Relaxed structures from a DFT study of Cu at the coincidence interface of Rh(111) with β-Si3N4(0001)

They can include metastable forms and reference structures, such as a clean host or a free molecule. Learned potentials proposed many of the starting structures, and made any amorphous part.

A slab (CuN96Rh125Si72), relaxed in r2SCAN with the first 67 atoms held:
294
Lattice="13.4368 0 0 -6.7184 11.6366 0 0 0 34" pbc="T T F"
N 11.208 1.063 15.329
N 2.041 1.396 15.323
N 6.912 1.42 15.329
N 4.489 4.951 15.323
N 0.187 5.293 15.323
N 8.804 5.268 15.328
N -2.246 8.872 15.328
N 6.876 9.137 15.328
N 2.033 9.157 15.329
Si 5.164 1.599 15.392
Si -1.199 2.487 15.392
Si 9.484 3.669 15.429
Si -1.53 5.523 15.445
Si 5.546 6.323 15.445
Si 2.751 7.554 15.392
Si 5.152 9.348 15.429
Si -1.201 10.26 15.429
Si -4.018 11.432 15.445
N -2.229 3.907 15.501
N 4.496 7.736 15.501
N -2.269 11.634 15.501
N 2.239 3.88 16.629
N 8.957 0.001 16.717
Si 1.521 2.249 16.732
N -0.155 2.424 16.71
N 4.697 2.535 16.71
Si 4.01 4.074 16.732
Si 1.185 5.317 16.732
N 2.175 6.682 16.71
N -4.48 7.759 16.713
Si 10.708 0.245 16.761
Si 7.87 1.396 16.761
N 9.006 2.753 16.848
Si 8.342 6.039 16.802
N 6.59 6.101 16.846
N -1.86 6.539 16.846
Si -2.683 8.087 16.802
Si 7.775 9.151 16.802
Si 1.574 9.999 16.761
N 4.597 10.22 16.848
N -0.169 10.304 16.848
N -4.733 10.638 16.846
Rh 6.217 4.757 18.527
Rh -0.51 6.887 18.527
Rh -5.709 11.633 18.527
Rh 10.272 2.327 18.563
Rh 8.904 4.658 18.646
Rh -1.767 9.263 18.646
Rh 3.595 9.336 18.563
Rh 6.298 9.356 18.646
Rh -0.433 11.614 18.563
Rh -0.466 2.344 18.696
Rh 4.921 2.306 18.696
Rh 2.261 6.99 18.696
Rh 3.647 0.03 18.823
Rh 8.957 0.001 18.842
Rh 11.728 0.05 18.779
Rh 7.529 2.376 18.779
Rh -1.799 4.586 18.823
Rh -3.114 6.835 18.813
Rh 4.869 7.025 18.823
Rh 7.474 7.038 18.813
Rh 0.896 9.214 18.779
Rh -4.362 9.404 18.813
Rh 2.267 2.317 18.878
Rh 0.871 4.637 18.878
Rh 3.578 4.686 18.878
N 4.463 0.023 6.502
Cu -0.035 0.263 6.487
N 11.208 3.824 6.502
N 4.532 7.783 6.508
N 11.467 0.868 6.738
N 1.77 1.235 6.735
N 6.955 1.414 6.691
N 4.486 4.921 6.692
N 0.212 5.282 6.69
N 8.746 5.281 6.709
N -2.269 8.826 6.689
N 2.056 9.185 6.689
N 6.926 9.558 6.729
Si -1.221 2.358 6.788
Si 5.378 1.451 6.945
Si -1.37 5.283 6.947
Si 2.816 7.8 6.948
Si -1.424 10.161 6.945
Si 9.536 3.908 6.962
Si 5.301 6.271 6.954
Si 5.346 9.254 6.983
Si -3.924 11.628 6.99
N 2.247 3.852 8.044
Si 1.204 5.282 8.047
N 8.929 7.776 8.041
Si -2.747 7.947 8.049
N 8.981 0.008 8.056
Si 10.722 0.168 8.106
Si 7.941 1.417 8.063
Si 1.498 2.272 8.107
N 4.64 2.402 8.141
Si 3.985 4.063 8.057
Si 8.254 6.154 8.062
N -2.062 6.299 8.143
N 2.305 6.697 8.142
Si 7.928 9.214 8.094
Si 1.546 10.037 8.053
N -0.225 10.268 8.148
N -0.228 2.558 8.206
N 9.041 2.807 8.161
N 6.489 6.425 8.156
N 4.61 10.142 8.22
N -4.368 10.556 8.22
N 11.228 1.005 9.586
N 1.982 1.407 9.588
N 6.969 1.474 9.568
Si 5.221 1.61 9.629
Si -1.217 2.462 9.628
Si 9.438 3.712 9.637
N -2.245 3.899 9.569
N 4.518 4.864 9.568
N 8.679 5.298 9.577
N 0.249 5.354 9.568
Si -1.504 5.505 9.631
Si 5.511 6.312 9.642
Si 2.707 7.581 9.626
N 4.474 7.743 9.573
N -2.21 8.745 9.569
N 1.963 9.172 9.57
N 6.952 9.228 9.588
Si -1.2 10.181 9.631
N -2.221 11.633 9.566
Si 5.196 9.352 9.673
Si -3.976 11.46 9.677
N 8.957 0 11.01
Si 10.702 0.191 11.036
Si 7.927 1.422 11.025
Si 1.524 2.274 11.037
N 4.71 2.456 11.039
N 2.24 3.878 11.008
Si 3.987 4.064 11.024
Si 1.201 5.298 11.023
Si 8.248 6.151 11.032
N 2.234 6.726 11.044
N -4.478 7.757 11.014
Si -2.731 7.946 11.029
Si 7.923 9.171 11.043
Si 1.528 10.03 11.024
N -0.228 2.455 11.05
N 8.956 2.851 11.056
N -2.006 6.344 11.056
N 6.495 6.331 11.059
N -0.225 10.204 11.053
N 4.701 10.215 11.076
N -4.48 10.6 11.078
N 4.476 -0.001 12.503
N 11.212 1.027 12.472
N 1.996 1.408 12.472
N 6.944 1.443 12.463
Si 5.191 1.607 12.497
Si -1.204 2.463 12.501
Si 9.452 3.694 12.515
N -2.24 3.885 12.505
N 4.502 4.903 12.462
N 0.221 5.325 12.464
N 8.721 5.292 12.471
Si -1.529 5.495 12.519
Si 5.522 6.335 12.523
Si 2.731 7.57 12.497
N 4.482 7.755 12.505
N -2.225 8.788 12.47
N 1.998 9.171 12.465
N 6.938 9.195 12.477
Si 5.188 9.363 12.528
Si -1.205 10.217 12.512
Si -3.992 11.446 12.536
N 8.956 0 13.924
Si 10.704 0.187 13.92
Si 7.922 1.423 13.916
Si 1.525 2.271 13.917
N -0.225 2.454 13.92
N 4.708 2.459 13.915
N 8.961 2.843 13.947
N 2.239 3.881 13.905
Si 3.991 4.068 13.913
Si 1.2 5.303 13.913
Si 8.261 6.145 13.929
N 2.235 6.728 13.916
N -4.478 7.758 13.928
Si -2.732 7.961 13.928
Si 7.91 9.167 13.933
Si 1.525 10.03 13.916
N -0.225 10.22 13.946
N 6.51 6.318 13.955
N -2.007 6.359 13.954
N 4.697 10.214 13.954
N -4.502 10.597 13.962
Rh 6.285 1.526 20.849
Rh 11.617 1.545 20.848
Rh 2.25 8.556 20.849
Rh 0.89 1.524 20.923
Rh 4.948 3.885 20.922
Rh 0.877 6.218 20.922
Rh 8.922 6.186 20.915
Rh -3.104 8.508 20.914
Rh 4.916 8.554 20.949
Rh 7.617 8.569 20.914
Rh 3.63 1.54 20.98
Rh 8.952 1.555 20.959
Rh -0.479 3.838 20.98
Rh 2.238 3.872 21.031
Rh 7.598 3.89 20.963
Rh 10.286 3.852 20.952
Rh -1.786 6.184 20.963
Rh 3.565 6.248 20.98
Rh 6.25 6.205 20.965
Rh -0.453 8.508 20.964
Rh 0.889 10.849 20.959
Rh -4.467 10.873 20.964
Rh -1.767 10.855 20.953
Rh 3.593 10.857 20.961
Rh 6.292 10.863 20.966
Rh -0.441 0.772 23.133
Rh 2.244 0.773 23.149
Rh 4.942 0.772 23.14
Rh 7.616 0.774 23.13
Rh 10.303 0.767 23.129
Rh 6.266 3.104 23.133
Rh 8.947 3.104 23.143
Rh 11.637 3.082 23.143
Rh -0.449 5.42 23.149
Rh 4.921 5.428 23.149
Rh 10.289 5.416 23.132
Rh 0.89 7.746 23.133
Rh 3.573 7.767 23.14
Rh 6.268 7.768 23.13
Rh 8.957 7.752 23.093
Rh -3.122 10.074 23.132
Rh -0.45 10.067 23.144
Rh 2.234 10.079 23.13
Rh 4.938 10.086 23.145
Rh 0.886 3.099 23.166
Rh 3.585 3.09 23.166
Rh 2.244 5.433 23.165
Rh 7.595 5.434 23.152
Rh -1.791 7.733 23.152
Rh -5.806 10.091 23.155
Rh -0.458 2.318 25.312
Rh 2.241 2.321 25.338
Rh 4.934 2.315 25.312
Rh 7.611 2.317 25.324
Rh 10.294 2.318 25.305
Rh -1.798 4.643 25.324
Rh 0.894 4.646 25.338
Rh 3.58 4.65 25.336
Rh 6.268 4.643 25.323
Rh 8.953 4.648 25.319
Rh -3.144 6.972 25.299
Rh -0.443 6.976 25.324
Rh 2.241 6.986 25.311
Rh 4.925 6.983 25.324
Rh 7.614 6.986 25.298
Rh -4.472 9.298 25.3
Rh -1.789 9.3 25.32
Rh 0.9 9.303 25.324
Rh 3.584 9.31 25.304
Rh 6.271 9.305 25.32
Rh -5.828 11.635 25.324
Rh -3.129 11.627 25.325
Rh -0.444 11.627 25.304
Rh 2.239 11.63 25.313
Rh 4.924 11.635 25.324
Rh 0.894 1.548 27.476
Rh 3.587 1.544 27.479
Rh 6.271 1.543 27.471
Rh 8.954 1.545 27.471
Rh 11.64 1.551 27.471
Rh -0.455 3.873 27.481
Rh 2.239 3.876 27.493
Rh 4.926 3.875 27.475
Rh 7.612 3.877 27.478
Rh 10.298 3.877 27.476
Rh -1.791 6.205 27.461
Rh 0.896 6.205 27.474
Rh 3.584 6.209 27.479
Rh 6.272 6.202 27.461
Rh 8.956 6.206 27.46
Rh -3.139 8.528 27.462
Rh -0.449 8.528 27.479
Rh 2.243 8.533 27.471
Rh 4.927 8.532 27.476
Rh 7.617 8.528 27.463
Rh -4.483 10.858 27.462
Rh -1.791 10.856 27.476
Rh 0.899 10.858 27.471
Rh 3.581 10.862 27.472
Rh 6.271 10.859 27.478

A slab (CuN96Rh125Si72), relaxed in r2SCAN with the first 67 atoms held:
294
Lattice="13.4368 0 0 -6.7184 11.6366 0 0 0 34" pbc="T T F"
N 11.208 1.063 15.329
N 2.041 1.396 15.323
N 6.912 1.42 15.329
N 4.489 4.951 15.323
N 0.187 5.293 15.323
N 8.804 5.268 15.328
N -2.246 8.872 15.328
N 6.876 9.137 15.328
N 2.033 9.157 15.329
Si 5.164 1.599 15.392
Si -1.199 2.487 15.392
Si 9.484 3.669 15.429
Si -1.53 5.523 15.445
Si 5.546 6.323 15.445
Si 2.751 7.554 15.392
Si 5.152 9.348 15.429
Si -1.201 10.26 15.429
Si -4.018 11.432 15.445
N -2.229 3.907 15.501
N 4.496 7.736 15.501
N -2.269 11.634 15.501
N 2.239 3.88 16.629
N 8.957 0.001 16.717
Si 1.521 2.249 16.732
N -0.155 2.424 16.71
N 4.697 2.535 16.71
Si 4.01 4.074 16.732
Si 1.185 5.317 16.732
N 2.175 6.682 16.71
N -4.48 7.759 16.713
Si 10.708 0.245 16.761
Si 7.87 1.396 16.761
N 9.006 2.753 16.848
Si 8.342 6.039 16.802
N 6.59 6.101 16.846
N -1.86 6.539 16.846
Si -2.683 8.087 16.802
Si 7.775 9.151 16.802
Si 1.574 9.999 16.761
N 4.597 10.22 16.848
N -0.169 10.304 16.848
N -4.733 10.638 16.846
Rh 6.217 4.757 18.527
Rh -0.51 6.887 18.527
Rh -5.709 11.633 18.527
Rh 10.272 2.327 18.563
Rh 8.904 4.658 18.646
Rh -1.767 9.263 18.646
Rh 3.595 9.336 18.563
Rh 6.298 9.356 18.646
Rh -0.433 11.614 18.563
Rh -0.466 2.344 18.696
Rh 4.921 2.306 18.696
Rh 2.261 6.99 18.696
Rh 3.647 0.03 18.823
Rh 8.957 0.001 18.842
Rh 11.728 0.05 18.779
Rh 7.529 2.376 18.779
Rh -1.799 4.586 18.823
Rh -3.114 6.835 18.813
Rh 4.869 7.025 18.823
Rh 7.474 7.038 18.813
Rh 0.896 9.214 18.779
Rh -4.362 9.404 18.813
Rh 2.267 2.317 18.878
Rh 0.871 4.637 18.878
Rh 3.578 4.686 18.878
N -2.201 3.919 6.502
Cu -0.219 7.594 6.486
N 4.433 7.793 6.507
N -2.253 11.611 6.502
N 11.208 1.056 6.702
N 2.015 1.436 6.692
N 6.927 1.383 6.682
N 4.457 4.949 6.69
N 8.753 5.306 6.694
N 0.228 5.617 6.739
N -1.96 8.672 6.738
N 1.698 8.98 6.722
N 6.935 9.182 6.696
Si -1.436 5.521 6.798
Si 5.348 1.445 6.938
Si 9.543 3.933 6.946
Si 2.772 0.053 6.952
Si 12.002 2.427 6.955
Si 5.275 6.3 6.956
Si 2.749 7.762 6.976
Si 5.357 9.214 6.952
Si -1.393 10.182 6.989
Si 7.928 1.408 8.043
N 2.237 11.605 8.033
Si 10.698 0.194 8.055
Si 1.521 2.289 8.063
N 4.657 2.43 8.141
N 9.012 2.825 8.141
N 2.221 3.896 8.057
Si 3.972 4.082 8.053
Si 1.21 5.323 8.106
Si 8.259 6.162 8.053
N -4.46 7.779 8.051
Si -2.719 7.919 8.113
Si 7.926 9.178 8.062
Si 1.493 10.019 8.086
N -0.233 2.55 8.153
N -2.103 6.283 8.216
N 6.485 6.408 8.152
N 2.348 6.68 8.212
N 4.629 10.167 8.153
N -0.241 10.334 8.216
N -4.4 10.575 8.151
N 4.472 0.018 9.565
N 11.227 0.99 9.569
N 1.958 1.419 9.569
N 6.968 1.474 9.562
Si 5.219 1.63 9.622
Si -1.216 2.441 9.628
Si 9.421 3.706 9.628
N 11.182 3.866 9.569
N 4.513 4.874 9.571
N 0.232 5.343 9.587
N 8.675 5.299 9.573
Si -1.525 5.475 9.641
Si 5.519 6.314 9.638
N 4.494 7.762 9.572
N -2.211 8.772 9.593
N 1.968 9.166 9.58
N 6.966 9.239 9.573
Si 5.216 9.375 9.638
Si -4.005 11.474 9.641
Si 2.739 7.584 9.663
Si -1.22 10.222 9.673
N 8.958 0.003 11.004
Si 10.704 0.188 11.024
Si 7.923 1.423 11.021
Si 1.524 2.275 11.026
N -0.229 2.453 11.042
N 4.712 2.463 11.04
N 2.239 3.88 11.011
Si 3.987 4.07 11.025
Si 1.199 5.295 11.037
Si 8.248 6.152 11.03
N -4.479 7.76 11.015
Si -2.733 7.943 11.044
Si 7.924 9.179 11.031
Si 1.53 10.037 11.034
N 8.948 2.852 11.053
N -2.013 6.336 11.067
N 6.497 6.332 11.06
N 2.238 6.724 11.062
N -0.224 10.217 11.074
N 4.707 10.216 11.055
N -4.483 10.609 11.056
N 4.475 -0.001 12.502
N 11.212 1.025 12.463
N 1.995 1.409 12.463
N 6.943 1.442 12.462
Si 5.19 1.609 12.495
Si -1.206 2.462 12.497
Si 9.45 3.693 12.511
N -2.241 3.883 12.504
N 4.501 4.906 12.465
N 0.219 5.324 12.473
N 8.721 5.292 12.47
Si -1.532 5.494 12.527
Si 5.522 6.337 12.522
Si 2.734 7.571 12.509
N 4.482 7.758 12.505
N -2.224 8.788 12.478
N 2 9.173 12.47
N 6.94 9.2 12.469
Si 5.19 9.365 12.515
Si -1.206 10.22 12.527
Si -3.994 11.447 12.522
N 8.957 0.003 13.922
Si 10.706 0.188 13.916
Si 7.922 1.425 13.915
Si 1.526 2.269 13.914
N -0.226 2.452 13.916
N 4.708 2.459 13.915
N 8.96 2.844 13.946
N 2.24 3.879 13.906
Si 3.992 4.068 13.914
Si 1.201 5.301 13.918
Si 8.26 6.144 13.928
N 2.235 6.727 13.922
N -4.481 7.759 13.928
Si -2.735 7.96 13.933
Si 7.908 9.169 13.929
Si 1.527 10.033 13.92
N 4.698 10.214 13.947
N 6.509 6.319 13.955
N -2.01 6.359 13.959
N -0.223 10.221 13.953
N -4.503 10.599 13.954
Rh 6.285 1.526 20.849
Rh 11.617 1.545 20.848
Rh 2.25 8.556 20.849
Rh 0.89 1.524 20.922
Rh 4.948 3.885 20.922
Rh 0.877 6.218 20.922
Rh 8.922 6.186 20.915
Rh -3.104 8.508 20.914
Rh 4.916 8.554 20.949
Rh 7.617 8.569 20.914
Rh 3.63 1.54 20.98
Rh 8.952 1.555 20.959
Rh -0.479 3.838 20.98
Rh 2.239 3.872 21.03
Rh 7.598 3.89 20.963
Rh 10.286 3.853 20.952
Rh -1.786 6.184 20.963
Rh 3.565 6.248 20.98
Rh 6.25 6.205 20.965
Rh -0.453 8.508 20.964
Rh 0.889 10.849 20.959
Rh -4.467 10.873 20.964
Rh -1.767 10.855 20.953
Rh 3.593 10.857 20.961
Rh 6.292 10.863 20.966
Rh -0.441 0.772 23.133
Rh 2.244 0.773 23.149
Rh 4.942 0.772 23.14
Rh 7.616 0.775 23.13
Rh 10.303 0.767 23.129
Rh 6.266 3.104 23.133
Rh 8.947 3.105 23.143
Rh 11.637 3.082 23.143
Rh -0.449 5.42 23.149
Rh 4.921 5.428 23.149
Rh 10.289 5.416 23.132
Rh 0.89 7.746 23.133
Rh 3.573 7.767 23.14
Rh 6.268 7.768 23.13
Rh 8.957 7.752 23.093
Rh -3.122 10.074 23.132
Rh -0.45 10.067 23.144
Rh 2.234 10.079 23.13
Rh 4.938 10.086 23.145
Rh 0.886 3.099 23.166
Rh 3.585 3.09 23.166
Rh 2.244 5.433 23.165
Rh 7.595 5.434 23.152
Rh -1.791 7.734 23.152
Rh -5.806 10.091 23.155
Rh -0.458 2.318 25.312
Rh 2.241 2.321 25.338
Rh 4.934 2.316 25.312
Rh 7.611 2.317 25.324
Rh 10.294 2.318 25.304
Rh -1.798 4.643 25.324
Rh 0.894 4.646 25.338
Rh 3.58 4.65 25.336
Rh 6.268 4.643 25.323
Rh 8.953 4.648 25.319
Rh -3.144 6.972 25.299
Rh -0.443 6.977 25.324
Rh 2.241 6.987 25.311
Rh 4.925 6.983 25.324
Rh 7.614 6.986 25.298
Rh -4.472 9.298 25.3
Rh -1.789 9.3 25.32
Rh 0.9 9.304 25.324
Rh 3.584 9.31 25.304
Rh 6.272 9.305 25.32
Rh -5.828 11.635 25.324
Rh -3.129 11.627 25.325
Rh -0.444 11.628 25.304
Rh 2.239 11.63 25.313
Rh 4.924 11.635 25.324
Rh 0.894 1.548 27.476
Rh 3.587 1.544 27.479
Rh 6.271 1.544 27.471
Rh 8.955 1.545 27.471
Rh 11.64 1.551 27.471
Rh -0.455 3.873 27.481
Rh 2.239 3.876 27.493
Rh 4.926 3.875 27.475
Rh 7.612 3.878 27.478
Rh 10.298 3.877 27.475
Rh -1.791 6.205 27.461
Rh 0.896 6.205 27.474
Rh 3.584 6.209 27.479
Rh 6.272 6.202 27.461
Rh 8.956 6.206 27.46
Rh -3.139 8.528 27.462
Rh -0.449 8.528 27.479
Rh 2.243 8.533 27.471
Rh 4.927 8.532 27.476
Rh 7.617 8.529 27.463
Rh -4.483 10.858 27.462
Rh -1.791 10.856 27.476
Rh 0.899 10.858 27.471
Rh 3.581 10.862 27.472
Rh 6.271 10.859 27.478
